Relaxed structures: F-43m CdTe(110) on F-43m Li2AgSb(110)

1 cell of CdTe(110) on 1 of Li2AgSb(110), with [1-10] along [1-10]; the film is strained by +0.9% and +0.9% in the plane and −0.7% along its normal. The learned potential PET-MAD placed the film on the substrate, for up to three pairs of terminations. DFT then relaxed up to 6 Å on each side of the interface, with the rest of the substrate held and the rest of the film rigid, and the same atoms of each slab alone.

The interface (10 Ag, 10 Cd, 20 Li, 10 Sb and 10 Te atoms), relaxed in r2SCAN+rVV10:
60
Lattice="4.6549 0 0 0 6.583 0 0 0 57.6" pbc="T T F"
Sb 0.001 4.939 6.687
Li 2.329 3.525 6.784
Li 0.003 1.508 7.019
Ag 2.329 6.361 7.117
Sb 2.326 1.697 9.106
Ag 4.654 3.368 9.114
Li 0.003 6.456 9.137
Li 2.328 4.828 9.275
Ag 2.327 0 11.475
Li 0 1.646 11.475
Li 2.327 3.292 11.475
Sb 0 4.937 11.475
Li 0 0 13.802
Sb 2.327 1.646 13.802
Ag 0 3.292 13.802
Li 2.327 4.937 13.802
Ag 2.327 0 16.129
Li 0 1.646 16.129
Li 2.327 3.292 16.129
Sb 0 4.937 16.129
Li 0 0 18.457
Sb 2.327 1.646 18.457
Ag 0 3.292 18.457
Li 2.327 4.937 18.457
Ag 2.327 0 20.784
Li 0 1.646 20.784
Li 2.327 3.292 20.784
Sb 0 4.937 20.784
Li 0 0 23.112
Sb 2.327 1.646 23.112
Ag 0 3.292 23.112
Li 2.327 4.937 23.112
Li 0.011 1.616 25.361
Li 2.338 3.331 25.429
Sb 0.01 4.952 25.436
Ag 2.338 6.565 25.488
Ag 0.018 3.193 27.628
Li 0.018 0.111 27.714
Sb 2.345 1.695 27.744
Li 2.346 4.671 28.002
Te 0.018 5.036 30.033
Cd 2.345 0.282 30.152
Cd 0.016 3.472 32.413
Te 2.343 1.858 32.462
Cd 2.343 0.164 34.716
Te 0.016 5.125 34.715
Te 2.343 1.833 37.008
Cd 0.015 3.456 37.008
Cd 2.343 0.164 39.301
Te 0.016 5.125 39.3
Te 2.343 1.833 41.593
Cd 0.015 3.456 41.594
Cd 2.343 0.164 43.886
Te 0.016 5.125 43.886
Te 2.343 1.833 46.178
Cd 0.015 3.456 46.179
Te 0.016 5.167 48.431
Cd 2.345 0.222 48.542
Cd 0.017 2.985 50.151
Te 2.345 1.682 50.939

The slab of F-43m Li2AgSb(110) alone (10 Ag, 20 Li and 10 Sb atoms), relaxed in r2SCAN+rVV10:
40
Lattice="4.6549 0 0 0 6.583 0 0 0 34.56" pbc="T T F"
Sb 0.001 4.939 6.67
Li 2.329 3.525 6.767
Li 0.003 1.508 7.002
Ag 2.329 6.361 7.101
Sb 2.326 1.697 9.089
Ag 4.654 3.368 9.097
Li 0.003 6.456 9.12
Li 2.328 4.828 9.258
Ag 2.327 0 11.458
Li 0 1.646 11.458
Li 2.327 3.292 11.458
Sb 0 4.937 11.458
Li 0 0 13.785
Sb 2.327 1.646 13.785
Ag 0 3.292 13.785
Li 2.327 4.937 13.785
Ag 2.327 0 16.113
Li 0 1.646 16.113
Li 2.327 3.292 16.113
Sb 0 4.937 16.113
Li 0 0 18.44
Sb 2.327 1.646 18.44
Ag 0 3.292 18.44
Li 2.327 4.937 18.44
Ag 2.327 0 20.768
Li 0 1.646 20.768
Li 2.327 3.292 20.768
Sb 0 4.937 20.768
Li 0 0 23.095
Sb 2.327 1.646 23.095
Ag 0 3.292 23.095
Li 2.327 4.937 23.095
Li 0.016 1.53 25.284
Li 2.34 3.165 25.444
Ag 2.34 0.079 25.478
Sb 0.009 4.996 25.467
Ag 4.654 3.048 27.418
Li 2.327 4.784 27.579
Li 4.654 0.24 27.794
Sb 2.327 1.658 27.9

The strained slab of F-43m CdTe(110) alone (10 Cd and 10 Te atoms), relaxed in r2SCAN+rVV10:
20
Lattice="4.6549 0 0 0 6.583 0 0 0 34.56" pbc="T T F"
Te 0.013 4.97 6.788
Cd 2.34 6.272 7.577
Cd 0.013 3.51 9.184
Te 2.339 1.872 9.297
Cd 2.338 0.16 11.549
Te 0.011 5.121 11.549
Te 2.339 1.829 13.841
Cd 0.011 3.452 13.842
Cd 2.338 0.16 16.134
Te 0.011 5.121 16.134
Te 2.339 1.829 18.426
Cd 0.011 3.452 18.427
Cd 2.338 0.16 20.72
Te 0.011 5.121 20.719
Te 2.339 1.829 23.012
Cd 0.011 3.452 23.012
Te 0.012 5.163 25.264
Cd 2.34 0.218 25.376
Cd 0.013 2.981 26.984
Te 2.34 1.678 27.772
